Relaxed structures from a DFT study of Sb on P's site at the coherent twin boundary on (111) in BP (F-43m); a rotation twin

They can include metastable forms, forms that only their symmetry keeps from distorting, and reference structures, such as a clean host or a free molecule. Many lattices were held, and may come from another functional. Learned potentials proposed many of the starting structures, and made any amorphous part.

A periodic cell with the fault and a point defect at one site (168 B, 167 P and 1 Sb atoms), relaxed in r2SCAN:
336
Lattice="9.6139 -5.5506 0 0 11.1011 0 0 0 36.678" pbc="T T T"
P 4.807 -2.772 1.933
P 8.013 -2.775 1.933
P 3.204 -0.015 1.89
P 6.412 -0.001 1.933
P 1.588 2.785 1.889
P 4.821 2.785 1.889
P 8.01 2.775 1.933
P 9.61 5.55 1.933
P 0.001 5.551 1.933
P 3.204 5.556 1.933
P 6.407 5.551 1.933
P 1.602 8.329 1.933
B 3.205 1.851 2.386
B 6.409 -3.699 2.59
B 1.599 -0.921 2.589
B 4.81 -0.921 2.589
B 8.015 -0.926 2.591
B 0.001 1.847 2.589
B 6.408 1.847 2.589
B 1.607 4.628 2.589
B 4.803 4.628 2.589
B 8.008 4.625 2.591
B 0 7.402 2.59
B 3.205 7.406 2.591
P 6.409 -3.699 4.558
P 9.571 -3.711 4.563
P 4.838 -0.955 4.563
P 8.019 -0.928 4.556
P 6.452 1.84 4.563
Sb 3.205 1.851 4.553
P 8.003 4.622 4.556
P 1.591 4.67 4.563
P 4.818 4.67 4.563
P 0 7.402 4.558
P 3.204 7.411 4.556
P 1.57 10.146 4.563
B 6.43 -1.871 5.213
B 3.204 -1.843 5.216
B 8.041 0.92 5.213
B 0.005 3.699 5.216
B 6.404 3.699 5.216
B 9.593 3.68 5.213
B 1.594 6.505 5.213
B 4.816 6.506 5.213
B 7.982 6.47 5.213
B 1.439 0.832 5.279
B 4.97 0.832 5.279
B 3.205 3.89 5.279
P 3.204 -1.85 7.178
P 6.415 -1.853 7.18
P 1.571 0.908 7.205
P 4.838 0.908 7.205
P 8.017 0.923 7.18
P -0.001 3.702 7.178
P 3.205 3.737 7.205
P 6.41 3.702 7.178
P 9.608 3.698 7.18
P 1.602 6.483 7.18
P 4.807 6.483 7.18
P 8.006 6.474 7.18
B 4.81 -2.771 7.836
B 8.013 -2.778 7.836
B 3.205 -0.001 7.83
B 1.6 2.778 7.83
B 4.809 2.778 7.83
B 8.011 2.773 7.836
B 0.004 5.553 7.836
B 6.406 5.553 7.836
B 1.599 8.33 7.836
B 6.427 -0.009 7.862
B 9.596 5.542 7.862
B 3.205 5.572 7.862
P 4.808 -2.772 9.823
P 8.013 -2.777 9.823
P 3.205 0.001 9.819
P 6.419 -0.005 9.835
P 1.602 2.777 9.819
P 4.808 2.777 9.819
P 8.011 2.774 9.823
P 9.604 5.546 9.835
P 0.003 5.552 9.823
P 3.205 5.563 9.835
P 6.406 5.552 9.823
P 1.601 8.329 9.823
B 6.412 -1.853 10.487
B 3.204 -1.848 10.479
B 1.6 0.925 10.478
B 4.809 0.925 10.478
B 8.016 0.926 10.487
B 0.001 3.701 10.479
B 3.205 3.704 10.478
B 6.409 3.701 10.479
B 9.611 3.698 10.487
B 1.6 6.481 10.487
B 4.808 6.481 10.487
B 8.007 6.476 10.487
P 8.009 -4.624 12.443
P 6.41 -1.851 12.443
P 3.205 -1.848 12.438
P 1.602 0.926 12.438
P 4.807 0.926 12.438
P 8.014 0.926 12.443
P 0.001 3.701 12.438
P 3.205 3.702 12.438
P 6.409 3.701 12.438
P 1.601 6.479 12.443
P 4.809 6.479 12.443
P -0.001 9.25 12.443
B 6.409 -3.7 13.098
B 1.602 -0.924 13.091
B 4.807 -0.924 13.091
B 8.013 -0.925 13.093
B 0 1.851 13.091
B 3.205 1.851 13.09
B 6.41 1.851 13.091
B 1.603 4.627 13.091
B 4.807 4.627 13.091
B 8.011 4.626 13.093
B 0 7.402 13.098
B 3.205 7.403 13.093
P 6.409 -3.7 15.056
P 1.602 -0.924 15.052
P 4.807 -0.924 15.052
P 8.012 -0.925 15.053
P 0 1.851 15.052
P 3.205 1.851 15.052
P 6.409 1.851 15.052
P 1.603 4.626 15.052
P 4.807 4.626 15.052
P 8.011 4.626 15.053
P 0 7.401 15.056
P 3.205 7.402 15.053
B 4.807 -2.774 15.707
B 8.012 -2.775 15.706
B 0 0.001 15.705
B 3.205 0.001 15.705
B 6.409 0.001 15.705
B 1.603 2.776 15.705
B 4.807 2.776 15.705
B 8.011 2.776 15.706
B 0 5.551 15.707
B 3.205 5.551 15.705
B 6.409 5.551 15.707
B 1.602 8.327 15.707
P 4.807 -2.775 17.667
P 8.012 -2.775 17.667
P 0 0 17.666
P 3.204 0 17.666
P 6.409 0 17.666
P 1.602 2.775 17.666
P 4.806 2.775 17.666
P 8.011 2.775 17.667
P 0 5.55 17.667
P 3.204 5.551 17.666
P 6.409 5.551 17.667
P 1.602 8.326 17.667
B 8.011 -4.625 18.319
B 3.204 -1.85 18.319
B 6.409 -1.85 18.319
B 1.602 0.925 18.319
B 4.807 0.925 18.319
B 8.011 0.925 18.319
B 0 3.7 18.319
B 3.204 3.701 18.319
B 6.408 3.7 18.319
B 1.602 6.476 18.319
B 4.806 6.476 18.319
B -0.001 9.251 18.319
P 8.011 -4.626 20.28
P 3.204 -1.85 20.28
P 6.409 -1.85 20.28
P 1.602 0.925 20.28
P 4.807 0.925 20.28
P 8.011 0.925 20.28
P 0 3.7 20.28
P 3.205 3.7 20.28
P 6.409 3.7 20.28
P 1.602 6.475 20.28
P 4.807 6.476 20.28
P 0 9.251 20.28
B 6.409 -3.701 20.932
B 1.602 -0.925 20.933
B 4.807 -0.925 20.932
B 8.011 -0.925 20.932
B 0 1.85 20.933
B 3.204 1.85 20.932
B 6.409 1.85 20.932
B 1.602 4.625 20.933
B 4.807 4.625 20.932
B 8.011 4.625 20.932
B 0 7.401 20.932
B 3.204 7.401 20.933
P 6.409 -3.701 22.893
P 1.602 -0.926 22.893
P 4.806 -0.926 22.893
P 8.011 -0.926 22.893
P 0 1.85 22.893
P 3.204 1.849 22.893
P 6.409 1.85 22.893
P 1.602 4.625 22.893
P 4.807 4.625 22.893
P 8.011 4.625 22.893
P 0 7.4 22.893
P 3.204 7.4 22.893
B 4.806 -2.776 23.546
B 8.011 -2.776 23.546
B 0 -0.001 23.546
B 3.204 -0.001 23.546
B 6.409 -0.001 23.545
B 1.602 2.774 23.546
B 4.806 2.775 23.546
B 8.011 2.775 23.546
B -0.001 5.55 23.546
B 3.204 5.55 23.546
B 6.409 5.55 23.546
B 1.602 8.325 23.546
P 4.807 -2.776 25.505
P 8.011 -2.776 25.505
P 0 0 25.505
P 3.204 0 25.505
P 6.409 0 25.505
P 1.602 2.775 25.505
P 4.807 2.775 25.505
P 8.011 2.775 25.505
P -0.001 5.55 25.505
P 3.204 5.55 25.505
P 6.409 5.55 25.505
P 1.602 8.325 25.505
B 8.011 -4.626 26.159
B 3.204 -1.851 26.159
B 6.409 -1.85 26.159
B 1.602 0.925 26.159
B 4.806 0.925 26.159
B 8.011 0.925 26.159
B -0.001 3.7 26.159
B 3.204 3.7 26.159
B 6.409 3.7 26.159
B 1.602 6.475 26.159
B 4.806 6.475 26.159
B 0 9.251 26.159
P 8.011 -4.626 28.143
P 3.204 -1.851 28.144
P 6.408 -1.851 28.143
P 1.602 0.925 28.143
P 4.806 0.925 28.143
P 8.011 0.925 28.143
P -0.001 3.7 28.144
P 3.204 3.7 28.143
P 6.409 3.7 28.143
P 1.602 6.475 28.143
P 4.806 6.475 28.143
P 0 9.251 28.143
B 4.806 -2.776 28.802
B 8.011 -2.776 28.802
B 0 0 28.801
B 3.204 0 28.802
B 6.408 0 28.801
B 1.602 2.775 28.802
B 4.807 2.775 28.802
B 8.012 2.775 28.802
B 3.204 5.549 28.801
B -0.001 5.55 28.802
B 6.409 5.55 28.802
B 1.602 8.325 28.802
P 8.01 -2.775 30.76
P 0 0 30.758
P 3.204 0 30.76
P 6.408 0.001 30.758
P 9.612 0 30.76
P 1.601 2.775 30.76
P 4.806 2.775 30.76
P 8.012 2.776 30.76
P 3.204 5.549 30.758
P 6.409 5.551 30.76
P 1.602 8.325 30.76
P 4.806 8.325 30.76
B 6.409 -3.7 31.414
B 9.613 -3.7 31.412
B 1.602 -0.926 31.412
B 4.807 -0.926 31.412
B 8.009 -0.924 31.411
B 3.204 1.85 31.413
B 6.409 1.85 31.412
B 1.601 4.626 31.412
B 4.807 4.626 31.412
B 8.013 4.627 31.411
B -0.001 7.401 31.414
B 3.204 7.398 31.411
P 6.409 -3.7 33.375
P 9.612 -3.699 33.372
P 4.806 -0.926 33.372
P 8.008 -0.923 33.37
P 3.204 1.851 33.375
P 6.41 1.852 33.372
P 1.6 4.627 33.372
P 4.808 4.627 33.372
P 8.014 4.628 33.37
P 0 7.401 33.375
P 3.204 7.397 33.37
P 1.602 10.175 33.372
B 8.011 -4.625 34.028
B 6.409 -1.85 34.028
B 9.607 -1.846 34.019
B 1.6 0.925 34.025
B 4.808 0.925 34.025
B 8.011 0.926 34.028
B 3.204 3.703 34.025
B 6.415 3.704 34.019
B 1.602 6.476 34.028
B 4.807 6.476 34.028
B 3.204 9.244 34.019
B 0 9.251 34.029
P 8.011 -4.624 35.992
P 6.409 -1.85 35.992
P 9.605 -1.844 35.975
P 1.599 0.924 35.985
P 4.81 0.924 35.985
P 8.011 0.927 35.992
P 3.204 3.705 35.985
P 6.418 3.706 35.976
P 1.601 6.476 35.992
P 4.807 6.476 35.992
P 3.204 9.241 35.976
P 0 9.251 35.992
B 9.613 -5.55 36.646
B 4.807 -2.775 36.645
B 8.011 -2.774 36.645
B 3.205 -0.019 36.619
B 6.41 0 36.646
B 1.585 2.786 36.618
B 4.824 2.786 36.618
B 8.012 2.777 36.645
B -0.001 5.552 36.645
B 3.205 5.553 36.646
B 6.41 5.552 36.645
B 1.603 8.326 36.645

A periodic cell with the fault and a point defect at one site (168 B, 167 P and 1 Sb atoms), relaxed in r2SCAN:
336
Lattice="9.6139 -5.5506 0 0 11.1011 0 0 0 36.678" pbc="T T T"
P 4.814 -2.779 1.94
P 8 -2.732 1.947
Sb 0 0.001 1.938
P 3.247 -0.011 1.947
P 6.409 0.001 1.941
P 7.979 2.745 1.947
P 1.613 2.819 1.947
P 4.799 2.772 1.94
P 6.366 5.54 1.947
P 0 5.56 1.94
P 3.204 5.551 1.941
P 1.633 8.296 1.947
B 6.413 -3.702 2.599
B 4.836 -0.931 2.596
B 8.002 -0.896 2.596
B 3.199 1.848 2.599
B 6.389 1.829 2.596
B 4.777 4.62 2.596
B 1.611 4.655 2.597
B 0 7.407 2.599
B 3.224 7.38 2.596
B 1.765 -1.018 2.663
B -0.001 2.04 2.663
B 7.848 4.532 2.663
P 6.408 -3.7 4.563
P 1.633 -0.943 4.591
P 4.812 -0.928 4.566
P 8.011 -0.919 4.566
P 6.404 1.847 4.566
P 0 1.886 4.591
P 3.205 1.851 4.563
P 1.603 4.632 4.566
P 4.801 4.623 4.566
P 7.98 4.608 4.591
P 0 7.4 4.563
P 3.209 7.397 4.565
B 8.009 -4.624 5.214
B 3.222 -1.86 5.245
B 6.412 -1.849 5.22
B 1.604 0.927 5.214
B 4.806 0.922 5.22
B 8.01 0.928 5.22
B 0 3.721 5.245
B 3.202 3.701 5.22
B 6.392 3.69 5.245
B 1.604 6.478 5.22
B 4.808 6.473 5.22
B 0 9.249 5.214
P 8.011 -4.626 7.178
P 3.216 -1.857 7.194
P 6.411 -1.851 7.182
P 1.603 0.925 7.178
P 4.806 0.923 7.182
P 8.011 0.926 7.182
P 0 3.712 7.194
P 3.203 3.699 7.182
P 6.399 3.693 7.194
P 1.603 6.477 7.182
P 4.809 6.474 7.182
P 0 9.25 7.178
B 4.814 -2.78 7.845
B 8.013 -2.774 7.837
B 0.001 -0.001 7.832
B 3.206 -0.002 7.837
B 6.41 -0.001 7.837
B 1.602 2.776 7.837
B 4.801 2.771 7.845
B 8.01 2.775 7.837
B 6.409 5.548 7.837
B 0.001 5.557 7.845
B 3.205 5.55 7.837
B 1.605 8.326 7.837
P 4.811 -2.778 9.825
P 8.013 -2.776 9.822
P 0.001 -0.001 9.819
P 3.205 -0.001 9.821
P 6.41 -0.001 9.822
P 1.603 2.774 9.822
P 4.805 2.773 9.825
P 8.012 2.774 9.822
P 3.205 5.55 9.822
P 6.41 5.549 9.822
P 0.001 5.553 9.825
P 1.603 8.325 9.822
B 8.013 -4.627 10.479
B 3.206 -1.852 10.48
B 6.411 -1.851 10.481
B 1.603 0.924 10.479
B 4.807 0.923 10.481
B 8.012 0.925 10.481
B 0.001 3.7 10.48
B 3.204 3.699 10.482
B 6.409 3.699 10.48
B 1.604 6.475 10.481
B 4.808 6.473 10.481
B 0.001 9.25 10.479
P 8.013 -4.627 12.437
P 3.206 -1.851 12.438
P 6.411 -1.851 12.439
P 1.603 0.924 12.437
P 4.808 0.923 12.438
P 8.012 0.924 12.439
P 0.001 3.7 12.438
P 3.205 3.699 12.439
P 6.41 3.699 12.438
P 1.604 6.475 12.439
P 4.808 6.474 12.438
P 0.001 9.25 12.437
B 6.41 -3.702 13.09
B 1.603 -0.926 13.09
B 4.808 -0.927 13.091
B 8.013 -0.926 13.091
B 0.001 1.849 13.09
B 3.205 1.849 13.09
B 6.41 1.849 13.091
B 1.603 4.625 13.091
B 4.808 4.624 13.091
B 8.012 4.624 13.09
B 0.001 7.4 13.09
B 3.206 7.4 13.091
P 6.41 -3.702 15.051
P 1.603 -0.926 15.05
P 4.808 -0.926 15.051
P 8.013 -0.926 15.051
P 0.001 1.849 15.05
P 3.206 1.849 15.051
P 6.41 1.849 15.051
P 1.603 4.624 15.051
P 4.808 4.624 15.051
P 8.012 4.624 15.05
P 0.001 7.4 15.051
P 3.206 7.4 15.051
B 4.808 -2.776 15.703
B 8.012 -2.777 15.703
B 0.001 -0.001 15.703
B 3.205 -0.001 15.703
B 6.41 -0.001 15.704
B 1.603 2.774 15.703
B 4.808 2.774 15.703
B 8.013 2.774 15.703
B 0.001 5.549 15.704
B 3.206 5.549 15.704
B 6.41 5.549 15.703
B 1.603 8.325 15.703
P 4.808 -2.776 17.664
P 8.012 -2.776 17.664
P 0.001 -0.001 17.664
P 3.205 0 17.664
P 6.41 0 17.664
P 1.603 2.775 17.664
P 4.808 2.775 17.664
P 8.012 2.775 17.664
P 0.001 5.55 17.664
P 3.205 5.55 17.664
P 6.41 5.55 17.664
P 1.603 8.325 17.664
B 8.012 -4.626 18.316
B 3.205 -1.851 18.317
B 6.41 -1.851 18.316
B 1.603 0.924 18.317
B 4.808 0.924 18.317
B 8.012 0.924 18.317
B 0.001 3.7 18.317
B 3.205 3.7 18.317
B 6.41 3.7 18.317
B 1.603 6.475 18.317
B 4.808 6.475 18.317
B 0.001 9.25 18.316
P 8.012 -4.625 20.277
P 3.205 -1.85 20.277
P 6.409 -1.85 20.277
P 1.602 0.925 20.277
P 4.807 0.925 20.277
P 8.012 0.925 20.277
P 0 3.701 20.277
P 3.205 3.7 20.277
P 6.409 3.701 20.277
P 1.602 6.476 20.277
P 4.807 6.476 20.277
P 0 9.251 20.277
B 6.409 -3.7 20.93
B 1.602 -0.925 20.93
B 4.807 -0.925 20.93
B 8.012 -0.925 20.93
B 0 1.85 20.93
B 3.205 1.85 20.93
B 6.409 1.85 20.93
B 1.602 4.626 20.93
B 4.807 4.626 20.93
B 8.012 4.626 20.93
B 0 7.401 20.93
B 3.205 7.401 20.93
P 6.409 -3.699 22.89
P 1.602 -0.924 22.89
P 4.807 -0.924 22.89
P 8.011 -0.924 22.89
P 0 1.851 22.89
P 3.204 1.851 22.89
P 6.409 1.851 22.89
P 1.602 4.626 22.89
P 4.806 4.626 22.89
P 8.011 4.627 22.89
P 0 7.402 22.89
P 3.204 7.402 22.89
B 4.806 -2.774 23.543
B 8.011 -2.774 23.543
B -0.001 0.001 23.543
B 3.204 0.001 23.543
B 6.409 0.001 23.543
B 1.602 2.776 23.543
B 4.807 2.776 23.543
B 8.011 2.776 23.543
B 0 5.552 23.543
B 3.204 5.552 23.543
B 6.409 5.552 23.543
B 1.602 8.327 23.543
P 4.806 -2.774 25.502
P 8.011 -2.774 25.502
P -0.001 0.002 25.503
P 3.204 0.002 25.502
P 6.409 0.002 25.502
P 1.602 2.777 25.502
P 4.806 2.777 25.502
P 8.011 2.777 25.502
P -0.001 5.552 25.502
P 3.204 5.552 25.502
P 6.408 5.552 25.502
P 1.602 8.327 25.502
B 8.011 -4.624 26.157
B 3.203 -1.848 26.156
B 6.408 -1.848 26.156
B 1.602 0.927 26.157
B 4.806 0.927 26.156
B 8.011 0.927 26.156
B -0.001 3.702 26.156
B 3.204 3.702 26.156
B 6.409 3.702 26.156
B 1.602 6.477 26.156
B 4.806 6.477 26.156
B -0.001 9.252 26.157
P 8.01 -4.623 28.141
P 3.203 -1.848 28.139
P 6.408 -1.848 28.14
P 9.613 -1.849 28.139
P 1.601 0.927 28.141
P 4.806 0.927 28.141
P 8.01 0.926 28.141
P 3.204 3.703 28.14
P 6.409 3.703 28.139
P 9.613 3.702 28.141
P 1.601 6.477 28.14
P 4.805 6.478 28.141
B 9.613 -5.549 28.799
B 4.804 -2.772 28.797
B 8.01 -2.773 28.798
B 3.204 0.002 28.798
B 6.408 0.002 28.8
B 9.613 0 28.797
B 1.602 2.778 28.798
B 4.808 2.779 28.797
B 8.01 2.777 28.798
B 3.203 5.553 28.799
B 6.408 5.553 28.798
B 1.602 8.327 28.798
P 9.613 -5.549 30.758
P 4.803 -2.772 30.754
P 8.009 -2.773 30.756
P 3.205 0.003 30.756
P 6.408 0.002 30.759
P 9.613 -0.002 30.754
P 1.602 2.778 30.756
P 4.809 2.779 30.754
P 8.01 2.775 30.756
P 3.203 5.552 30.759
P 6.407 5.553 30.756
P 1.601 8.326 30.756
B 6.402 -3.695 31.403
B 9.613 -3.696 31.408
B 1.603 -0.924 31.408
B 4.806 -0.923 31.412
B 8.01 -0.923 31.412
B 9.613 1.846 31.403
B 3.209 1.856 31.403
B 6.408 1.852 31.412
B 1.601 4.627 31.412
B 4.806 4.628 31.412
B 8.009 4.626 31.408
B 3.203 7.403 31.412
P 6.399 -3.694 33.359
P 9.613 -3.695 33.368
P 1.604 -0.925 33.368
P 4.806 -0.923 33.375
P 8.01 -0.924 33.375
P 9.613 1.841 33.359
P 3.213 1.857 33.359
P 6.408 1.851 33.375
P 1.602 4.627 33.375
P 4.806 4.628 33.375
P 8.007 4.625 33.368
P 3.203 7.402 33.375
B 7.994 -4.614 34.002
B 3.205 -1.849 34.029
B 6.407 -1.848 34.029
B 9.613 -1.847 34.029
B 1.618 0.937 34.002
B 4.806 0.927 34.029
B 8.011 0.926 34.028
B 3.204 3.702 34.029
B 6.407 3.701 34.029
B 9.613 3.682 34.002
B 1.601 6.477 34.029
B 4.805 6.478 34.028
P 7.996 -4.616 35.951
P 3.207 -1.85 35.994
P 6.41 -1.849 35.994
P 9.613 -1.845 35.994
P 1.615 0.935 35.951
P 4.805 0.925 35.995
P 8.01 0.928 35.994
P 3.202 3.701 35.994
P 6.405 3.7 35.994
P 9.613 3.685 35.951
P 1.602 6.479 35.994
P 4.807 6.476 35.994
B -0.001 0.001 36.448
B 4.809 -2.776 36.652
B 8.015 -2.772 36.651
B 3.203 -0.002 36.651
B 6.408 0.002 36.652
B 1.597 2.778 36.651
B 4.803 2.775 36.652
B 8.007 2.78 36.651
B 6.409 5.548 36.651
B -0.001 5.556 36.652
B 3.204 5.552 36.652
B 1.605 8.33 36.651

A periodic cell with the fault and a point defect at one site (168 B, 167 P and 1 Sb atoms), relaxed in r2SCAN:
336
Lattice="9.6139 -5.5506 0 0 11.1011 0 0 0 36.678" pbc="T T T"
P 4.807 -2.776 1.935
P 8.011 -2.776 1.935
P 0 -0.001 1.936
P 3.204 -0.001 1.935
P 6.409 -0.001 1.935
P 1.602 2.775 1.935
P 4.806 2.775 1.935
P 8.011 2.775 1.935
P 3.204 5.55 1.935
P 6.409 5.55 1.935
P 0 5.55 1.935
P 1.602 8.325 1.935
B 6.409 -3.701 2.588
B 1.602 -0.926 2.588
B 4.807 -0.926 2.588
B 8.012 -0.926 2.588
B 0 1.85 2.588
B 3.204 1.85 2.588
B 6.409 1.85 2.588
B 1.602 4.625 2.588
B 4.807 4.625 2.587
B 8.011 4.625 2.588
B 0 7.4 2.588
B 3.205 7.4 2.588
P 6.409 -3.701 4.549
P 1.603 -0.926 4.549
P 4.807 -0.926 4.548
P 8.012 -0.925 4.548
P 0 1.85 4.549
P 3.205 1.85 4.549
P 6.409 1.85 4.548
P 1.602 4.625 4.548
P 4.807 4.625 4.548
P 8.012 4.625 4.549
P 0 7.4 4.549
P 3.205 7.4 4.548
B 8.012 -4.626 5.202
B 3.205 -1.851 5.201
B 6.41 -1.85 5.201
B 1.603 0.925 5.202
B 4.807 0.924 5.201
B 8.011 0.925 5.201
B 0 3.7 5.201
B 3.205 3.7 5.201
B 6.409 3.7 5.201
B 1.603 6.475 5.201
B 4.807 6.475 5.201
B 0 9.251 5.202
P 8.012 -4.626 7.161
P 3.206 -1.851 7.161
P 6.41 -1.85 7.16
P 1.603 0.925 7.161
P 4.808 0.924 7.16
P 8.012 0.925 7.16
P 0.001 3.701 7.161
P 3.205 3.7 7.16
P 6.409 3.7 7.161
P 1.603 6.476 7.16
P 4.808 6.475 7.16
P 0.001 9.251 7.161
B 4.81 -2.777 7.813
B 8.012 -2.775 7.814
B 0.001 0 7.816
B 3.206 0 7.814
B 6.41 0 7.816
B 1.603 2.776 7.814
B 4.806 2.774 7.813
B 8.012 2.774 7.815
B 0.001 5.552 7.813
B 3.205 5.55 7.816
B 6.409 5.55 7.814
B 1.604 8.325 7.814
P 4.812 -2.777 9.796
P 8.013 -2.774 9.798
P 0.001 0 9.801
P 3.208 -0.001 9.798
P 6.411 0 9.801
P 1.604 2.777 9.798
P 4.805 2.773 9.796
P 8.011 2.774 9.798
P 6.409 5.55 9.798
P 0.001 5.555 9.796
P 3.206 5.551 9.801
P 1.605 8.325 9.798
B 8.011 -4.625 10.456
B 3.212 -1.854 10.45
B 6.411 -1.85 10.459
B 1.605 0.926 10.456
B 4.808 0.925 10.46
B 8.012 0.925 10.46
B 0.001 3.707 10.451
B 3.206 3.7 10.46
B 6.404 3.697 10.451
B 1.604 6.476 10.459
B 4.808 6.475 10.459
B 0.001 9.249 10.456
P 8.01 -4.623 12.413
P 3.215 -1.855 12.404
P 6.412 -1.85 12.42
P 1.607 0.927 12.413
P 4.809 0.924 12.42
P 8.013 0.926 12.42
P 0.002 3.711 12.404
P 3.206 3.701 12.42
P 6.402 3.695 12.404
P 1.605 6.476 12.42
P 4.809 6.475 12.42
P 0.002 9.248 12.413
B 1.621 -0.935 13.047
B 0.002 1.87 13.047
B 7.996 4.616 13.047
B 6.41 -3.7 13.074
B 4.809 -0.926 13.073
B 8.013 -0.924 13.073
B 3.208 1.851 13.074
B 6.41 1.85 13.073
B 1.604 4.626 13.073
B 4.808 4.625 13.073
B 0.002 7.4 13.074
B 3.207 7.401 13.073
P 6.408 -3.698 15.039
P 1.619 -0.933 14.996
P 4.807 -0.924 15.039
P 8.013 -0.926 15.039
P 0.002 1.867 14.996
P 3.21 1.852 15.039
P 6.413 1.851 15.039
P 1.604 4.624 15.039
P 4.81 4.627 15.039
P 7.999 4.618 14.996
P 0.002 7.398 15.039
P 3.205 7.402 15.039
B 0.002 0 15.493
B 4.805 -2.773 15.697
B 8.01 -2.778 15.696
B 3.206 0.005 15.696
B 6.411 0 15.696
B 1.607 2.773 15.696
B 4.812 2.778 15.697
B 8.017 2.774 15.696
B 0.002 5.547 15.697
B 3.206 5.551 15.696
B 6.412 5.555 15.696
B 1.6 8.325 15.696
P 4.801 -2.771 17.663
P 7.982 -2.743 17.669
Sb 0.001 0.001 17.661
P 3.249 0.012 17.669
P 6.411 0.001 17.664
P 8.002 2.733 17.669
P 1.636 2.807 17.669
P 4.816 2.78 17.663
P 0.002 5.542 17.663
P 3.206 5.551 17.664
P 6.368 5.563 17.669
P 1.615 8.283 17.669
B 3.201 -1.847 18.322
B 6.39 -1.828 18.319
B 4.837 0.932 18.319
B 8.004 0.897 18.319
B 0.002 3.695 18.322
B 3.226 3.723 18.319
B 6.416 3.704 18.322
B 1.613 6.448 18.319
B 4.779 6.482 18.319
B 7.849 -4.53 18.386
B 1.767 1.02 18.386
B 0.001 9.063 18.386
P 7.982 -4.607 20.314
P 3.207 -1.85 20.286
P 6.405 -1.846 20.289
P 1.635 0.944 20.314
P 4.814 0.928 20.288
P 8.012 0.919 20.289
P 0.002 3.702 20.286
P 3.211 3.704 20.289
P 6.41 3.7 20.286
P 1.604 6.47 20.288
P 4.803 6.479 20.288
P 0.001 9.215 20.314
B 1.606 -0.926 20.937
B 4.807 -0.922 20.943
B 8.011 -0.927 20.943
B 0.001 1.853 20.937
B 6.414 1.85 20.943
B 1.606 4.623 20.943
B 4.81 4.629 20.943
B 8.01 4.624 20.937
B 3.203 7.401 20.943
B 6.393 -3.69 20.968
B 3.223 1.861 20.968
B 0.001 7.381 20.968
P 6.4 -3.694 22.919
P 1.604 -0.925 22.902
P 4.807 -0.923 22.906
P 8.012 -0.927 22.906
P 0.001 1.851 22.902
P 3.216 1.857 22.919
P 6.412 1.851 22.906
P 1.604 4.624 22.906
P 4.809 4.627 22.906
P 8.012 4.626 22.902
P 0.001 7.389 22.919
P 3.204 7.402 22.906
B 4.801 -2.771 23.567
B 8.011 -2.775 23.56
B 0.001 0 23.555
B 3.206 0.002 23.56
B 6.41 0 23.558
B 1.605 2.775 23.56
B 4.814 2.779 23.567
B 8.013 2.774 23.56
B 0.001 5.544 23.567
B 3.206 5.551 23.558
B 6.409 5.552 23.56
B 1.602 8.325 23.56
P 4.804 -2.773 25.523
P 8.012 -2.775 25.52
P 0.001 0 25.517
P 3.205 0 25.52
P 6.41 0 25.519
P 1.603 2.775 25.52
P 4.811 2.778 25.523
P 8.012 2.776 25.52
P 0 5.547 25.523
P 3.205 5.551 25.519
P 6.41 5.551 25.52
P 1.603 8.326 25.52
B 8.012 -4.625 26.173
B 3.203 -1.849 26.177
B 6.409 -1.85 26.174
B 1.602 0.925 26.173
B 4.808 0.926 26.174
B 8.012 0.925 26.174
B 0 3.699 26.177
B 3.205 3.701 26.174
B 6.411 3.702 26.177
B 1.602 6.475 26.174
B 4.807 6.476 26.174
B 0 9.251 26.173
P 8.012 -4.626 28.157
P 6.409 -1.85 28.158
P 3.204 -1.85 28.16
P 1.602 0.925 28.158
P 4.807 0.925 28.158
P 8.011 0.925 28.158
P 0 3.699 28.16
P 3.205 3.7 28.158
P 6.41 3.701 28.16
P 1.602 6.476 28.158
P 4.807 6.476 28.158
P 0 9.251 28.158
B 4.807 -2.775 28.816
B 8.011 -2.776 28.816
B 0 0 28.816
B 3.204 0 28.816
B 6.409 0 28.816
B 1.603 2.775 28.816
B 4.807 2.776 28.816
B 8.012 2.775 28.816
B 0 5.55 28.816
B 3.205 5.551 28.816
B 6.409 5.551 28.816
B 1.602 8.326 28.816
P 4.807 -2.775 30.774
P 8.011 -2.776 30.774
P 0 0 30.773
P 3.204 0 30.774
P 6.409 0 30.774
P 1.602 2.775 30.774
P 4.806 2.775 30.774
P 8.011 2.775 30.774
P -0.001 5.55 30.774
P 3.204 5.55 30.774
P 6.409 5.551 30.774
P 1.601 8.326 30.774
B 6.409 -3.7 31.427
B 1.602 -0.925 31.426
B 4.807 -0.925 31.426
B 8.011 -0.925 31.426
B 0 1.85 31.426
B 3.204 1.85 31.427
B 6.409 1.85 31.426
B 1.602 4.625 31.426
B 4.807 4.626 31.426
B 8.011 4.625 31.426
B 0 7.401 31.427
B 3.204 7.401 31.426
P 6.409 -3.701 33.387
P 1.602 -0.925 33.386
P 4.806 -0.925 33.387
P 8.011 -0.925 33.387
P 0 1.85 33.386
P 3.204 1.85 33.387
P 6.409 1.85 33.387
P 1.602 4.625 33.387
P 4.806 4.625 33.387
P 8.011 4.625 33.386
P -0.001 7.4 33.387
P 3.204 7.401 33.387
B 8.011 -4.626 34.039
B 3.204 -1.85 34.039
B 6.409 -1.85 34.039
B 1.602 0.925 34.039
B 4.807 0.925 34.039
B 8.011 0.925 34.039
B 0 3.7 34.039
B 3.204 3.7 34.039
B 6.409 3.7 34.039
B 1.602 6.475 34.039
B 4.806 6.475 34.039
B 0 9.251 34.039
P 8.011 -4.626 36
P 3.204 -1.851 36
P 6.409 -1.851 36
P 1.602 0.925 36
P 4.807 0.925 36
P 8.011 0.925 36
P 0 3.7 36
P 3.204 3.7 36
P 6.409 3.7 36
P 1.602 6.475 36
P 4.806 6.475 36
P 0 9.251 36
B 4.807 -2.776 36.652
B 8.011 -2.776 36.653
B 0 0 36.653
B 3.204 0 36.653
B 6.409 0 36.653
B 1.602 2.775 36.653
B 4.806 2.775 36.652
B 8.011 2.775 36.653
B 0 5.55 36.652
B 3.204 5.55 36.653
B 6.409 5.55 36.652
B 1.602 8.326 36.653
